Relaxed structures: CaRhZn

In CaRhZn, one Zn atom in 12 was replaced by Ga, Ag or Cd. All runs used one cell of 36 atoms, in which the atoms and the lattice relaxed.

CaRhZn (C2/m), relaxed in r2SCAN:
{"group": "C2/m", "cell": {"a": 9.162, "b": 5.27, "c": 5.666, "beta": 128.2}, "sites": [["Ca", "4i", 0.1341, 0.5, 0.3841], ["Rh", "2a", 0, 0, 0], ["Rh", "2c", 0, 0, 0.5], ["Zn", "4e", 0.25, 0.25, 0]]}

CaRhZn (started in C2/m), relaxed in PBEsol (doubtful: it relaxed to a cell whose proportions differ from the given one's by over 8%):
{"group": "Imma", "cell": {"a": 5.228, "b": 5.604, "c": 7.179}, "sites": [["Ca", "4e", 0, 0.25, 0.6335], ["Rh", "4a", 0, 0, 0], ["Zn", "4c", 0.25, 0.25, 0.25]]}

CaRhZn (C2/m), relaxed in HSE06:
{"group": "C2/m", "cell": {"a": 9.167, "b": 5.339, "c": 5.753, "beta": 128.86}, "sites": [["Ca", "4i", 0.1366, 0.5, 0.3866], ["Rh", "2a", 0, 0, 0], ["Rh", "2c", 0, 0, 0.5], ["Zn", "4e", 0.25, 0.25, 0]]}

Ga substituting for Zn in CaRhZn (C2/m), 1 in 12, relaxed in r2SCAN:
36
Lattice="-7.9329 2.8383 3.6111 -7.9139 -2.8376 -3.5697 -0.0185 -5.6764 7.1812" pbc="T T T"
Zn -9.259 -1.421 -1.759
Ga -6.598 -1.419 -1.778
Ca -7.929 -4.264 -0.936
Rh -10.575 -2.842 0.032
Rh -5.32 -2.85 -0.012
Rh -10.565 0 0.028
Rh -15.811 -0.011 0.071
Ca -13.209 -1.427 0.99
Ca -7.954 -1.418 0.999
Ca -2.66 -1.421 0.969
Zn -9.25 -4.266 1.826
Zn -6.607 -4.257 1.813
Zn -3.965 -4.248 1.8
Zn -9.247 1.429 1.831
Zn -6.608 1.419 1.812
Zn -3.968 1.41 1.794
Ca -5.299 -1.418 2.627
Ca -10.579 -1.42 2.657
Rh -7.894 -5.664 3.637
Rh -13.211 -2.835 3.622
Rh -7.936 -2.841 3.615
Rh -2.65 -2.838 3.597
Rh -7.938 0.003 3.619
Ca -10.569 -4.255 4.58
Ca -5.286 -4.249 4.561
Zn -9.257 -1.415 5.41
Zn -6.617 -1.419 5.403
Zn -3.976 -1.423 5.396
Ca -13.194 -4.258 6.237
Ca -2.641 -4.256 6.226
Ca -7.939 -4.249 6.246
Rh -5.336 -5.664 7.166
Rh -10.573 -2.833 7.204
Rh -5.295 -2.841 7.187
Ca -7.935 -1.42 8.179
Zn -11.888 -4.254 8.995

Ga substituting for Zn in CaRhZn (C2/m), 1 in 12, relaxed in PBEsol (doubtful: it relaxed to a cell whose proportions differ from the given one's by over 8%):
36
Lattice="-7.8721 2.8073 3.5986 -7.8534 -2.8068 -3.5576 -0.0184 -5.6143 7.1564" pbc="T T T"
Zn -9.189 -1.406 -1.755
Ga -6.548 -1.403 -1.772
Ca -7.869 -4.22 -0.929
Rh -10.493 -2.812 0.031
Rh -5.278 -2.82 -0.014
Rh -10.484 0 0.027
Rh -15.692 -0.012 0.072
Ca -13.107 -1.414 0.983
Ca -7.891 -1.402 0.99
Ca -2.638 -1.405 0.962
Zn -9.178 -4.219 1.82
Zn -6.557 -4.21 1.806
Zn -3.935 -4.202 1.793
Zn -9.175 1.413 1.824
Zn -6.557 1.404 1.806
Zn -3.939 1.395 1.789
Ca -5.258 -1.403 2.62
Ca -10.497 -1.405 2.65
Rh -7.836 -5.601 3.626
Rh -13.111 -2.805 3.61
Rh -7.875 -2.809 3.601
Rh -2.63 -2.807 3.585
Rh -7.877 0.003 3.605
Ca -5.245 -4.201 4.541
Ca -10.489 -4.209 4.561
Zn -9.186 -1.4 5.392
Zn -6.566 -1.403 5.384
Zn -3.946 -1.407 5.377
Ca -13.094 -4.212 6.221
Ca -7.879 -4.2 6.228
Ca -2.622 -4.209 6.208
Rh -5.293 -5.601 7.139
Rh -10.492 -2.802 7.18
Rh -5.255 -2.81 7.164
Ca -7.875 -1.404 8.148
Zn -11.796 -4.208 8.967

Ga substituting for Zn in CaRhZn (C2/m), 1 in 12, relaxed in HSE06:
36
Lattice="-8.0448 2.8787 3.584 -8.019 -2.8793 -3.5277 -0.0262 -5.7633 7.1159" pbc="T T T"
Ga -6.687 -1.44 -1.754
Zn -9.386 -1.443 -1.729
Ca -8.033 -4.328 -0.935
Rh -10.719 -2.887 0.039
Rh -5.41 -2.884 -0.017
Rh -10.709 0 0.038
Rh -16.012 -0.003 0.097
Ca -13.395 -1.45 1.009
Ca -8.071 -1.44 1.019
Ca -2.696 -1.445 0.984
Zn -9.377 -4.334 1.82
Zn -6.7 -4.321 1.803
Zn -4.023 -4.309 1.786
Zn -6.7 1.439 1.801
Zn -4.026 1.426 1.776
Zn -9.374 1.452 1.827
Ca -10.732 -1.446 2.623
Ca -5.377 -1.44 2.589
Rh -7.989 -5.759 3.624
Rh -13.394 -2.878 3.601
Rh -8.051 -2.886 3.59
Rh -2.69 -2.882 3.567
Rh -8.053 0.002 3.593
Ca -5.366 -4.315 4.541
Ca -10.713 -4.318 4.568
Zn -4.035 -1.446 5.349
Zn -9.391 -1.439 5.37
Zn -6.713 -1.442 5.359
Ca -13.373 -4.324 6.171
Ca -8.049 -4.314 6.182
Ca -2.685 -4.318 6.15
Rh -5.433 -5.761 7.094
Rh -5.373 -2.887 7.126
Rh -10.725 -2.877 7.152
Ca -8.049 -1.444 8.13
Zn -12.059 -4.321 8.92

Ag substituting for Zn in CaRhZn (C2/m), 1 in 12, relaxed in r2SCAN:
36
Lattice="-7.8998 2.8298 3.5622 -7.9509 -2.8258 -3.6779 0.054 -5.6571 7.2412" pbc="T T T"
Zn -11.892 -1.393 -1.875
Ag -6.617 -1.412 -1.858
Zn -3.96 -1.415 -1.818
Ca -7.93 -4.231 -1.037
Rh -10.554 -2.816 -0.063
Rh -10.567 0.003 -0.077
Rh -5.191 -2.838 0.04
Rh -5.199 0.009 0.042
Ca -13.185 -1.403 0.886
Ca -7.882 -1.414 0.908
Ca -2.611 -1.411 0.961
Zn -9.245 -4.223 1.721
Zn -9.243 1.398 1.721
Zn -6.59 -4.241 1.762
Zn -6.592 1.416 1.762
Ca -10.535 -1.408 2.58
Ca -5.249 -1.415 2.631
Rh -7.989 -5.643 3.485
Rh -13.188 -2.822 3.522
Rh -7.892 -2.83 3.565
Rh -2.615 -2.828 3.601
Rh -7.885 0.002 3.563
Ca -10.545 -4.243 4.507
Ca -5.25 -4.25 4.562
Zn -9.22 -7.066 5.342
Zn -11.835 -1.429 5.366
Zn -9.201 -1.415 5.362
Zn -6.565 -1.413 5.382
Zn -3.928 -1.411 5.403
Ca -13.198 -4.238 6.179
Ca -7.896 -4.249 6.201
Ca -2.619 -4.245 6.241
Rh -10.526 -2.835 7.15
Rh -5.244 -2.828 7.202
Ca -7.88 -1.411 8.134
Rh -7.93 -2.835 10.723

Ag substituting for Zn in CaRhZn (C2/m), 1 in 12, relaxed in PBEsol (doubtful: it relaxed to a cell whose proportions differ from the given one's by over 8%):
36
Lattice="-7.8336 2.7978 3.5565 -7.8811 -2.7948 -3.6642 0.0496 -5.5937 7.2215" pbc="T T T"
Ag -6.56 -1.397 -1.85
Zn -3.926 -1.399 -1.812
Ca -7.861 -4.183 -1.025
Rh -10.467 -2.785 -0.06
Rh -10.477 0.002 -0.072
Rh -5.154 -2.805 0.038
Rh -5.161 0.007 0.039
Ca -13.077 -1.386 0.885
Ca -7.82 -1.398 0.904
Ca -2.591 -1.396 0.956
Zn -9.167 -4.176 1.721
Zn -9.163 1.382 1.722
Zn -6.535 -4.194 1.761
Zn -6.536 1.399 1.76
Ca -10.449 -1.394 2.582
Ca -5.208 -1.399 2.63
Rh -7.916 -5.583 3.484
Rh -13.075 -2.791 3.519
Rh -7.828 -2.799 3.559
Rh -2.594 -2.796 3.593
Rh -7.822 0.002 3.558
Ca -10.454 -4.196 4.496
Ca -5.209 -4.205 4.546
Zn -9.144 -6.988 5.333
Zn -11.74 -6.972 5.356
Zn -11.737 -1.414 5.357
Zn -9.126 -1.399 5.353
Zn -6.511 -1.397 5.371
Zn -3.896 -1.396 5.389
Ca -13.083 -4.192 6.174
Ca -7.826 -4.204 6.193
Ca -2.598 -4.197 6.23
Rh -10.436 -2.805 7.138
Rh -5.2 -2.797 7.185
Ca -7.814 -1.396 8.112
Rh -7.861 -2.802 10.703

Ag substituting for Zn in CaRhZn (C2/m), 1 in 12, relaxed in HSE06:
36
Lattice="-7.9819 2.8729 3.5271 -8.0429 -2.8675 -3.6635 0.0649 -5.7391 7.1895" pbc="T T T"
Zn -12.021 -1.412 -1.876
Ag -6.692 -1.433 -1.854
Zn -4.017 -1.436 -1.814
Ca -8.021 -4.292 -1.061
Rh -10.669 -2.858 -0.076
Rh -10.683 0.004 -0.091
Rh -5.237 -2.884 0.037
Rh -5.245 0.014 0.041
Ca -13.321 -1.421 0.88
Ca -7.959 -1.434 0.903
Ca -2.64 -1.43 0.961
Zn -9.345 -4.283 1.693
Zn -6.66 -4.302 1.74
Zn -9.346 1.42 1.694
Zn -6.662 1.437 1.741
Ca -10.646 -1.427 2.531
Ca -5.301 -1.436 2.592
Rh -8.083 -5.72 3.443
Rh -13.329 -2.862 3.478
Rh -7.972 -2.87 3.529
Rh -7.966 0.001 3.527
Rh -2.638 -2.869 3.572
Ca -10.656 -4.305 4.477
Ca -5.298 -4.312 4.542
Zn -9.303 -7.169 5.294
Zn -11.956 -1.449 5.315
Zn -9.296 -1.434 5.312
Zn -6.629 -1.432 5.336
Zn -3.962 -1.43 5.36
Ca -13.343 -4.297 6.105
Ca -7.98 -4.311 6.128
Ca -2.637 -4.307 6.183
Rh -10.633 -2.874 7.084
Rh -5.292 -2.866 7.145
Ca -7.957 -1.428 8.079
Rh -8.014 -2.878 10.63

Cd substituting for Zn in CaRhZn (C2/m), 1 in 12, relaxed in r2SCAN:
36
Lattice="-7.951 2.841 3.5751 -7.981 -2.8407 -3.6413 0.0302 -5.6813 7.2161" pbc="T T T"
Cd -6.646 -1.42 -1.832
Ca -7.982 -4.284 -0.997
Rh -5.239 -2.875 0.038
Rh -10.623 -2.834 -0.029
Rh -10.621 0 -0.044
Rh -5.246 0.035 0.032
Ca -13.255 -1.443 0.914
Ca -7.972 -1.42 0.975
Ca -2.643 -1.417 0.971
Zn -9.307 -4.246 1.747
Zn -6.631 -4.261 1.776
Zn -11.894 1.419 1.772
Zn -9.293 1.404 1.753
Zn -6.631 1.421 1.777
Ca -10.614 -1.417 2.608
Ca -5.296 -1.419 2.614
Rh -8.023 -5.647 3.515
Rh -13.264 -2.834 3.55
Rh -7.949 -2.847 3.578
Rh -2.64 -2.841 3.597
Rh -7.941 0.006 3.586
Ca -10.598 -4.264 4.52
Ca -5.28 -4.238 4.55
Zn -11.92 -7.085 5.375
Zn -9.318 -7.1 5.355
Zn -11.905 -1.435 5.381
Zn -9.263 -1.422 5.375
Zn -6.616 -1.42 5.385
Zn -3.969 -1.419 5.394
Ca -13.24 -4.261 6.153
Ca -2.637 -4.264 6.223
Ca -7.957 -4.238 6.214
Rh -10.589 -2.847 7.157
Rh -5.29 -2.846 7.184
Ca -7.935 -1.421 8.156
Rh -7.986 -2.875 10.737

Cd substituting for Zn in CaRhZn (C2/m), 1 in 12, relaxed in PBEsol (doubtful: it relaxed to a cell whose proportions differ from the given one's by over 8%):
36
Lattice="-7.88 2.8082 3.5674 -7.9096 -2.8082 -3.6329 0.0296 -5.6159 7.1998" pbc="T T T"
Cd -6.586 -1.404 -1.827
Ca -7.909 -4.233 -0.99
Rh -10.529 -2.801 -0.031
Rh -5.194 -2.837 0.036
Rh -10.526 0 -0.044
Rh -5.2 0.03 0.031
Ca -13.138 -1.424 0.908
Ca -7.9 -1.404 0.964
Ca -2.618 -1.401 0.964
Zn -9.222 -4.196 1.744
Zn -9.207 1.387 1.749
Zn -6.572 -4.212 1.773
Zn -11.788 1.403 1.771
Zn -6.572 1.404 1.773
Ca -10.519 -1.401 2.607
Ca -5.248 -1.403 2.614
Rh -7.949 -5.588 3.509
Rh -13.145 -2.804 3.543
Rh -7.879 -2.812 3.569
Rh -2.617 -2.808 3.589
Rh -7.871 0.004 3.576
Ca -10.504 -4.214 4.506
Ca -5.234 -4.191 4.535
Zn -9.236 -7.019 5.342
Zn -11.816 -7.003 5.363
Zn -11.801 -1.42 5.369
Zn -9.181 -1.405 5.363
Zn -6.557 -1.404 5.373
Zn -3.932 -1.403 5.382
Ca -13.123 -4.212 6.149
Ca -7.885 -4.191 6.204
Ca -2.615 -4.214 6.214
Rh -10.494 -2.815 7.144
Rh -5.243 -2.812 7.169
Ca -7.865 -1.405 8.131
Rh -7.913 -2.837 10.715

Cd substituting for Zn in CaRhZn (C2/m), 1 in 12, relaxed in HSE06:
36
Lattice="-8.0559 2.884 3.5401 -8.0883 -2.8829 -3.6106 0.0331 -5.7667 7.1506" pbc="T T T"
Cd -6.735 -1.441 -1.817
Ca -8.09 -4.346 -1.012
Rh -10.767 -2.877 -0.032
Rh -5.306 -2.921 0.033
Rh -10.763 0.001 -0.047
Rh -5.312 0.038 0.029
Ca -13.433 -1.462 0.919
Ca -8.083 -1.442 0.984
Ca -2.682 -1.437 0.977
Zn -9.431 -4.31 1.726
Zn -12.061 1.442 1.748
Zn -9.419 1.425 1.734
Zn -6.718 -4.325 1.758
Zn -6.719 1.442 1.758
Ca -10.762 -1.437 2.564
Ca -5.369 -1.441 2.568
Rh -8.131 -5.728 3.484
Rh -13.439 -2.875 3.512
Rh -8.054 -2.89 3.544
Rh -8.047 0.006 3.55
Rh -2.674 -2.883 3.564
Ca -10.73 -4.328 4.493
Ca -5.347 -4.303 4.528
Zn -12.073 -7.19 5.322
Zn -9.432 -7.207 5.309
Zn -12.061 -1.455 5.33
Zn -9.385 -1.442 5.323
Zn -6.702 -1.441 5.334
Zn -4.02 -1.441 5.344
Ca -13.409 -4.323 6.073
Ca -8.06 -4.303 6.137
Ca -2.666 -4.329 6.15
Rh -10.726 -2.888 7.089
Rh -5.357 -2.888 7.117
Ca -8.035 -1.441 8.099
Rh -8.092 -2.921 10.638
